Relaxed structures from a DFT study of SiH3CH3 adsorbed on Si-terminated IrSi(011) (axes b < a < c) precovered with 3.2 (Cp) per nm²

They can include metastable forms and reference structures, such as a clean host or a free molecule. Learned potentials proposed many of the starting structures, and made any amorphous part.

A slab (C26H31Ir48Si49), relaxed in rev-vdW-DF2 with the first 48 atoms held:
154
Lattice="13.176 0 0 -5.5698 11.9409 0 0 0 27.5" pbc="T T F"
Si 6.923 2.416 6
Si -0.296 2.818 6
Si 2.237 5.401 6
Si 8.194 5.803 6
Si -2.449 8.386 6
Si 3.507 8.788 6
Si 6.04 11.371 6
Si -1.179 11.774 6
Ir 0.398 0.6 6.788
Ir 4.62 2.107 6.788
Ir 8.888 3.585 6.788
Ir -0.066 5.092 6.788
Ir 4.201 6.571 6.788
Ir 8.423 8.078 6.788
Ir -0.485 9.556 6.788
Ir 3.737 11.063 6.788
Ir 6.696 0.194 7.05
Ir 10.963 1.672 7.05
Ir 2.009 3.179 7.05
Ir 6.277 4.657 7.05
Ir -2.677 6.164 7.05
Ir 1.59 7.643 7.05
Ir 5.812 9.15 7.05
Ir -3.096 10.628 7.05
Si 2.703 0.961 7.837
Si 8.66 1.364 7.837
Si 11.193 3.947 7.837
Si 3.973 4.349 7.837
Si 6.506 6.932 7.837
Si -0.713 7.334 7.837
Si 1.82 9.917 7.837
Si 7.777 10.319 7.837
Si 12.434 0.724 8.916
Si 5.215 1.126 8.916
Si 7.747 3.709 8.916
Si 0.528 4.111 8.916
Si 3.061 6.694 8.916
Si 9.018 7.096 8.916
Si -1.625 9.68 8.916
Si 4.331 10.082 8.916
Ir 10.131 0.415 9.704
Ir 1.222 1.894 9.704
Ir 5.444 3.401 9.704
Ir 9.712 4.879 9.704
Ir 0.758 6.386 9.704
Ir 5.025 7.864 9.704
Ir -3.929 9.371 9.704
Ir 0.339 10.849 9.704
Ir 7.503 1.501 9.885
Ir -1.375 2.968 9.927
Ir 2.823 4.49 9.896
Ir 7.109 5.941 9.888
Ir -1.868 7.471 9.886
Ir 2.428 8.938 9.933
Ir 6.622 10.456 9.872
Ir -2.259 11.924 9.929
Si 3.479 2.293 10.703
Si 9.508 2.636 10.697
Si -1.195 5.275 10.683
Si 4.808 5.624 10.72
Si 7.301 8.243 10.674
Si 0.139 8.605 10.702
Si 2.596 11.25 10.691
Si -4.552 11.592 10.695
Si 0.108 2.039 11.89
Si 6.035 2.445 11.919
Si 8.567 5.009 11.893
Si 1.377 5.429 11.909
Si 3.898 7.99 11.917
Si -3.337 8.403 11.898
Si -0.791 10.987 11.893
Si 5.157 11.408 11.895
Ir 5.909 9.175 12.44
Ir 6.793 0.21 12.523
Ir 2.124 3.209 12.543
Ir 6.244 4.776 12.483
Ir -2.594 6.172 12.495
Ir 10.962 1.759 12.559
Ir 1.579 7.717 12.585
Ir -3.114 10.695 12.561
Ir 4.116 1.243 12.663
Ir 8.308 2.768 12.67
Ir -0.563 4.235 12.652
Ir 7.91 7.207 12.664
Ir -1.052 8.737 12.669
Ir 3.241 10.2 12.651
Ir 7.439 11.732 12.666
Ir 3.657 5.758 12.753
Si 10.268 3.977 13.546
Si -0.399 6.508 13.549
Si 8.095 9.495 13.521
Si 9 0.547 13.554
Si 1.801 0.984 13.558
Si 4.341 3.52 13.605
Si 5.636 6.938 13.622
Si 0.918 9.944 13.557
C 10.966 1.772 14.759
C 1.524 7.719 14.785
C -3.16 10.674 14.768
H 11.975 1.44 15.039
H 2.512 7.34 15.065
H -2.165 10.309 15.051
C 2.097 0.152 15.286
C 9.845 0.846 15.278
C 10.614 3.187 15.282
C 0.364 6.832 15.288
C 1.223 9.149 15.304
C -4.314 9.779 15.27
H 6.351 1.84 15.44
H 6.144 8.415 15.425
C 4.767 3.476 15.491
C 5.886 7.346 15.537
H 5.437 4.351 15.574
H 7.983 6.43 15.602
H -1.709 3.723 15.73
H -3.998 8.82 15.712
H 4.632 11.826 15.688
H 2.954 0.655 15.755
H 0.682 5.885 15.756
H 2.083 9.646 15.787
C 5.444 2.218 15.907
C 7.001 6.511 16.071
C 9.045 1.694 16.201
C 9.45 2.981 16.185
C -0.457 7.728 16.15
C 0.016 8.992 16.163
C 8.05 10.662 16.154
C -4.668 11.932 16.154
C 3.586 3.568 16.387
H 2.866 4.384 16.362
C 4.784 7.137 16.508
H 3.829 7.656 16.474
H 0.448 0.822 16.696
H 8.971 3.794 16.734
H -1.356 7.391 16.671
H -0.442 9.825 16.701
H 7.17 10.313 16.7
H 8.194 1.319 16.773
H 0.42 3.583 16.789
C 4.74 1.66 16.933
C 3.588 2.497 17.23
C 6.564 5.864 17.189
H 4.985 0.732 17.451
C 5.197 6.264 17.469
H 7.138 5.157 17.788
H 2.85 2.288 18.005
H -1.172 4.959 17.982
Si -0.173 3.857 18.135
H 11.394 1.961 18.151
H 4.607 5.912 18.314
C -0.988 2.315 18.826
H -0.258 1.505 18.962
H 0.923 4.341 19.03
H 11.73 2.524 19.804

A slab (C26H31Ir48Si49), relaxed in rev-vdW-DF2 with the first 48 atoms held:
154
Lattice="13.176 0 0 -5.5698 11.9409 0 0 0 27.5" pbc="T T F"
Si 6.923 2.416 6
Si -0.296 2.818 6
Si 2.237 5.401 6
Si 8.194 5.803 6
Si -2.449 8.386 6
Si 3.507 8.788 6
Si 6.04 11.371 6
Si -1.179 11.774 6
Ir 0.398 0.6 6.788
Ir 4.62 2.107 6.788
Ir 8.888 3.585 6.788
Ir -0.066 5.092 6.788
Ir 4.201 6.571 6.788
Ir 8.423 8.078 6.788
Ir -0.485 9.556 6.788
Ir 3.737 11.063 6.788
Ir 6.696 0.194 7.05
Ir 10.963 1.672 7.05
Ir 2.009 3.179 7.05
Ir 6.277 4.657 7.05
Ir -2.677 6.164 7.05
Ir 1.59 7.643 7.05
Ir 5.812 9.15 7.05
Ir -3.096 10.628 7.05
Si 2.703 0.961 7.837
Si 8.66 1.364 7.837
Si 11.193 3.947 7.837
Si 3.973 4.349 7.837
Si 6.506 6.932 7.837
Si -0.713 7.334 7.837
Si 1.82 9.917 7.837
Si 7.777 10.319 7.837
Si 12.434 0.724 8.916
Si 5.215 1.126 8.916
Si 7.747 3.709 8.916
Si 0.528 4.111 8.916
Si 3.061 6.694 8.916
Si 9.018 7.096 8.916
Si -1.625 9.68 8.916
Si 4.331 10.082 8.916
Ir 10.131 0.415 9.704
Ir 1.222 1.894 9.704
Ir 5.444 3.401 9.704
Ir 9.712 4.879 9.704
Ir 0.758 6.386 9.704
Ir 5.025 7.864 9.704
Ir -3.929 9.371 9.704
Ir 0.339 10.849 9.704
Ir 7.503 1.501 9.885
Ir -1.375 2.968 9.927
Ir 2.823 4.49 9.897
Ir 7.109 5.941 9.887
Ir -1.868 7.471 9.886
Ir 2.428 8.937 9.933
Ir 6.622 10.456 9.872
Ir -2.259 11.924 9.929
Si 3.478 2.294 10.704
Si 9.508 2.636 10.697
Si -1.196 5.275 10.683
Si 4.808 5.624 10.719
Si 7.301 8.242 10.675
Si 0.139 8.605 10.701
Si 2.596 11.25 10.69
Si -4.552 11.592 10.695
Si 0.109 2.04 11.89
Si 6.036 2.445 11.918
Si 8.568 5.009 11.894
Si 1.377 5.428 11.909
Si 3.898 7.988 11.917
Si -3.337 8.404 11.899
Si -0.791 10.988 11.892
Si 5.158 11.407 11.894
Ir 5.91 9.174 12.441
Ir 6.795 0.21 12.521
Ir 2.124 3.21 12.547
Ir 6.245 4.776 12.481
Ir -2.594 6.172 12.496
Ir 10.963 1.758 12.558
Ir 1.579 7.716 12.585
Ir 3.242 10.199 12.649
Ir -3.113 10.697 12.561
Ir 4.117 1.243 12.664
Ir 8.309 2.768 12.67
Ir -0.563 4.234 12.653
Ir 7.91 7.207 12.666
Ir -1.052 8.738 12.668
Ir 7.439 11.732 12.666
Ir 3.657 5.756 12.752
Si 10.269 3.976 13.547
Si -0.399 6.508 13.547
Si 8.095 9.496 13.522
Si 9.002 0.544 13.551
Si 1.8 0.983 13.561
Si 4.345 3.52 13.605
Si 5.635 6.936 13.622
Si 0.92 9.945 13.555
C 10.967 1.77 14.759
C 1.522 7.719 14.785
C -3.16 10.677 14.768
H 11.977 1.442 15.039
H -2.163 10.314 15.05
H 2.508 7.337 15.066
C 2.096 0.153 15.29
C 9.85 0.839 15.274
C 10.61 3.184 15.283
C 0.357 6.836 15.287
C 1.226 9.151 15.303
C -4.311 9.78 15.27
H 6.384 1.844 15.398
H 6.09 8.425 15.429
C 4.793 3.47 15.486
C 5.874 7.346 15.538
H 5.458 4.348 15.568
H 8.006 6.511 15.583
H -1.715 3.712 15.745
H -3.991 8.819 15.708
H 4.639 11.819 15.682
H 2.954 0.658 15.755
H 0.676 5.892 15.76
H 2.087 9.646 15.786
C 5.479 2.21 15.878
C 7.025 6.553 16.06
C -0.463 7.739 16.143
C 9.043 1.683 16.194
C 9.439 2.972 16.177
C 0.016 8.999 16.158
C 8.057 10.657 16.162
C -4.662 11.928 16.167
C 3.62 3.544 16.395
H 2.899 4.359 16.388
C 4.789 7.089 16.517
H 3.812 7.566 16.492
H 0.461 0.813 16.723
H 8.945 3.784 16.713
H -1.372 7.415 16.655
H -0.441 9.835 16.692
H 7.184 10.303 16.715
H 8.19 1.304 16.761
C 4.787 1.633 16.902
H 0.304 3.501 16.874
C 3.635 2.461 17.222
C 6.624 5.884 17.179
H 5.041 0.698 17.403
C 5.244 6.229 17.471
H 7.23 5.199 17.771
H -1.887 5.376 17.887
H 2.905 2.233 17.999
Si 0.197 4.058 18.259
H 4.674 5.85 18.318
H 1.163 5.193 18.371
H 10.922 3.775 18.567
C -1.556 4.623 18.618
H 0.613 2.989 19.217
H -1.626 5.068 19.62

A slab (C26H31Ir48Si49), relaxed in rev-vdW-DF2 with the first 48 atoms held:
154
Lattice="13.176 0 0 -5.5698 11.9409 0 0 0 27.5" pbc="T T F"
Si 6.923 2.416 6
Si -0.296 2.818 6
Si 2.237 5.401 6
Si 8.194 5.803 6
Si -2.449 8.386 6
Si 3.507 8.788 6
Si 6.04 11.371 6
Si -1.179 11.774 6
Ir 0.398 0.6 6.788
Ir 4.62 2.107 6.788
Ir 8.888 3.585 6.788
Ir -0.066 5.092 6.788
Ir 4.201 6.571 6.788
Ir 8.423 8.078 6.788
Ir -0.485 9.556 6.788
Ir 3.737 11.063 6.788
Ir 6.696 0.194 7.05
Ir 10.963 1.672 7.05
Ir 2.009 3.179 7.05
Ir 6.277 4.657 7.05
Ir -2.677 6.164 7.05
Ir 1.59 7.643 7.05
Ir 5.812 9.15 7.05
Ir -3.096 10.628 7.05
Si 2.703 0.961 7.837
Si 8.66 1.364 7.837
Si 11.193 3.947 7.837
Si 3.973 4.349 7.837
Si 6.506 6.932 7.837
Si -0.713 7.334 7.837
Si 1.82 9.917 7.837
Si 7.777 10.319 7.837
Si 12.434 0.724 8.916
Si 5.215 1.126 8.916
Si 7.747 3.709 8.916
Si 0.528 4.111 8.916
Si 3.061 6.694 8.916
Si 9.018 7.096 8.916
Si -1.625 9.68 8.916
Si 4.331 10.082 8.916
Ir 10.131 0.415 9.704
Ir 1.222 1.894 9.704
Ir 5.444 3.401 9.704
Ir 9.712 4.879 9.704
Ir 0.758 6.386 9.704
Ir 5.025 7.864 9.704
Ir -3.929 9.371 9.704
Ir 0.339 10.849 9.704
Ir 7.503 1.501 9.886
Ir -1.376 2.967 9.927
Ir 2.824 4.49 9.896
Ir 7.109 5.94 9.889
Ir -1.868 7.471 9.886
Ir 2.427 8.937 9.934
Ir 6.621 10.457 9.87
Ir -2.259 11.923 9.926
Si 3.482 2.293 10.698
Si 9.506 2.636 10.7
Si -1.196 5.275 10.681
Si 4.809 5.623 10.723
Si 7.3 8.243 10.67
Si 0.139 8.604 10.702
Si 2.595 11.251 10.693
Si -4.553 11.592 10.691
Si 0.105 2.038 11.888
Si 6.036 2.446 11.922
Si 8.566 5.005 11.896
Si 1.378 5.429 11.909
Si 3.894 7.989 11.917
Si -3.337 8.4 11.897
Si -0.79 10.984 11.892
Si 5.154 11.408 11.894
Ir 5.906 9.174 12.434
Ir 6.792 0.21 12.526
Ir 2.122 3.207 12.532
Ir 6.241 4.774 12.491
Ir -2.595 6.168 12.494
Ir 10.961 1.758 12.559
Ir -0.563 4.234 12.649
Ir 1.577 7.716 12.589
Ir -3.115 10.693 12.552
Ir 4.116 1.24 12.657
Ir 8.31 2.768 12.677
Ir 7.91 7.204 12.658
Ir -1.053 8.736 12.668
Ir 3.239 10.2 12.653
Ir 7.437 11.731 12.661
Ir 3.657 5.76 12.755
Si -0.401 6.506 13.547
Si 8.089 9.496 13.51
Si 8.999 0.545 13.557
Si 1.803 0.98 13.554
Si 4.331 3.516 13.603
Si 10.274 3.974 13.556
Si 5.64 6.946 13.624
Si 0.917 9.942 13.56
C 10.973 1.764 14.76
C 1.514 7.711 14.791
C -3.162 10.667 14.757
H 11.979 1.422 15.033
H -2.171 10.291 15.043
H 2.5 7.329 15.076
C 2.111 0.146 15.281
C 9.848 0.843 15.278
C 10.636 3.18 15.293
C 0.351 6.826 15.29
C 1.213 9.142 15.308
C -4.326 9.782 15.258
H 6.302 8.367 15.434
H 6.365 1.905 15.459
C 4.709 3.467 15.495
C 5.907 7.341 15.54
H 5.342 4.368 15.595
H 2.976 0.643 15.741
H -1.681 3.704 15.747
H 7.86 6.163 15.693
H -4.015 8.82 15.696
H 4.633 11.822 15.688
H 0.666 5.881 15.764
H 2.07 9.639 15.796
C 5.439 2.244 15.921
C 6.882 6.379 16.126
C -0.474 7.724 16.147
C 8.05 10.671 16.146
C 9.056 1.693 16.207
C 9.473 2.976 16.2
C 0.001 8.987 16.16
C -4.648 11.933 16.158
C 3.523 3.514 16.388
H 2.769 4.299 16.358
H 3.874 7.929 16.385
C 4.747 7.284 16.462
H 0.482 0.823 16.715
H -1.376 7.392 16.664
H -0.458 9.821 16.696
H 7.167 10.331 16.692
H 8.206 1.32 16.781
H 9.005 3.787 16.761
C 4.761 1.665 16.952
C 3.575 2.455 17.244
C 6.32 5.803 17.227
C 5 6.371 17.441
H 5.049 0.754 17.48
H 9.36 7.38 17.735
H 6.769 5.028 17.849
H 2.849 2.222 18.024
H -3.343 9.061 18.102
H 4.338 6.109 18.265
C -3.68 8.112 18.546
H 6.803 8.855 18.591
H -2.888 7.745 19.215
Si 7.887 8.354 19.486
H 7.435 7.069 20.098
H 8.084 9.349 20.585

A slab (C26H31Ir48Si49), relaxed in rev-vdW-DF2 with the first 48 atoms held:
154
Lattice="13.176 0 0 -5.5698 11.9409 0 0 0 27.5" pbc="T T F"
Si 6.923 2.416 6
Si -0.296 2.818 6
Si 2.237 5.401 6
Si 8.194 5.803 6
Si -2.449 8.386 6
Si 3.507 8.788 6
Si 6.04 11.371 6
Si -1.179 11.774 6
Ir 0.398 0.6 6.788
Ir 4.62 2.107 6.788
Ir 8.888 3.585 6.788
Ir -0.066 5.092 6.788
Ir 4.201 6.571 6.788
Ir 8.423 8.078 6.788
Ir -0.485 9.556 6.788
Ir 3.737 11.063 6.788
Ir 6.696 0.194 7.05
Ir 10.963 1.672 7.05
Ir 2.009 3.179 7.05
Ir 6.277 4.657 7.05
Ir -2.677 6.164 7.05
Ir 1.59 7.643 7.05
Ir 5.812 9.15 7.05
Ir -3.096 10.628 7.05
Si 2.703 0.961 7.837
Si 8.66 1.364 7.837
Si 11.193 3.947 7.837
Si 3.973 4.349 7.837
Si 6.506 6.932 7.837
Si -0.713 7.334 7.837
Si 1.82 9.917 7.837
Si 7.777 10.319 7.837
Si 12.434 0.724 8.916
Si 5.215 1.126 8.916
Si 7.747 3.709 8.916
Si 0.528 4.111 8.916
Si 3.061 6.694 8.916
Si 9.018 7.096 8.916
Si -1.625 9.68 8.916
Si 4.331 10.082 8.916
Ir 10.131 0.415 9.704
Ir 1.222 1.894 9.704
Ir 5.444 3.401 9.704
Ir 9.712 4.879 9.704
Ir 0.758 6.386 9.704
Ir 5.025 7.864 9.704
Ir -3.929 9.371 9.704
Ir 0.339 10.849 9.704
Ir 7.503 1.501 9.886
Ir -1.376 2.967 9.927
Ir 2.824 4.489 9.897
Ir 7.109 5.94 9.888
Ir -1.868 7.471 9.886
Ir 2.427 8.937 9.933
Ir 6.622 10.457 9.87
Ir -2.259 11.924 9.929
Si 3.48 2.293 10.704
Si 9.507 2.636 10.7
Si -1.196 5.275 10.682
Si 4.81 5.623 10.72
Si 7.301 8.243 10.669
Si 0.138 8.605 10.702
Si 2.595 11.251 10.691
Si -4.552 11.592 10.693
Si 0.107 2.038 11.889
Si 6.037 2.446 11.922
Si 8.568 5.006 11.896
Si 1.377 5.428 11.908
Si 3.894 7.99 11.916
Si -3.337 8.401 11.897
Si -0.792 10.988 11.893
Si 5.155 11.409 11.894
Ir 5.906 9.175 12.432
Ir 6.792 0.211 12.525
Ir 2.123 3.208 12.541
Ir 6.242 4.775 12.486
Ir -2.594 6.17 12.495
Ir 10.962 1.758 12.56
Ir 1.577 7.716 12.586
Ir -3.115 10.694 12.558
Ir 4.116 1.244 12.667
Ir 8.31 2.769 12.676
Ir -0.563 4.234 12.65
Ir 7.908 7.205 12.658
Ir -1.053 8.738 12.669
Ir 3.24 10.2 12.651
Ir 7.437 11.732 12.663
Ir 3.657 5.759 12.75
Si -0.401 6.507 13.547
Si 8.088 9.495 13.508
Si 8.999 0.546 13.556
Si 1.801 0.979 13.561
Si 4.339 3.521 13.606
Si 10.275 3.975 13.555
Si 5.637 6.942 13.62
Si 0.918 9.944 13.559
C 10.969 1.764 14.762
C 1.52 7.713 14.786
C -3.168 10.663 14.764
H 11.975 1.422 15.036
H 2.506 7.33 15.068
H -2.175 10.294 15.05
C 2.093 0.141 15.29
C 9.844 0.844 15.278
C 10.631 3.181 15.292
C 0.356 6.829 15.289
C 1.222 9.144 15.304
C -4.329 9.771 15.258
H 6.191 8.416 15.411
H 6.289 1.863 15.544
C 4.715 3.507 15.501
C 5.894 7.358 15.532
H 5.388 4.379 15.588
H 7.955 6.367 15.629
H -4.02 8.804 15.69
H 4.626 11.824 15.692
H 2.953 0.638 15.76
H -1.688 3.704 15.752
H 0.67 5.884 15.764
H 2.082 9.639 15.789
C 5.367 2.256 15.969
C 6.973 6.492 16.089
C -0.464 7.729 16.148
C 8.041 10.651 16.149
C 9.044 1.696 16.197
C 9.461 2.979 16.19
C 0.013 8.991 16.161
C -4.67 11.918 16.161
H 2.793 4.45 16.288
C 3.503 3.627 16.354
H 3.842 7.76 16.445
C 4.776 7.205 16.496
H 0.456 0.802 16.722
H 8.987 3.793 16.742
H -1.366 7.397 16.668
H -0.442 9.827 16.697
H 7.163 10.301 16.699
H 8.19 1.325 16.765
C 4.624 1.725 16.982
C 3.468 2.575 17.22
C 6.504 5.879 17.213
H 4.844 0.809 17.532
C 5.149 6.331 17.473
H -2.991 9.359 17.681
H 7.045 5.159 17.827
H 2.703 2.386 17.973
H 4.54 6.015 18.319
C -2.894 9.226 18.767
H -3.441 8.315 19.049
H -1.83 9.072 19.002
H 2.656 0.032 19.19
H -5.044 10.858 19.482
Si -3.571 10.722 19.677
H -3.304 10.603 21.143
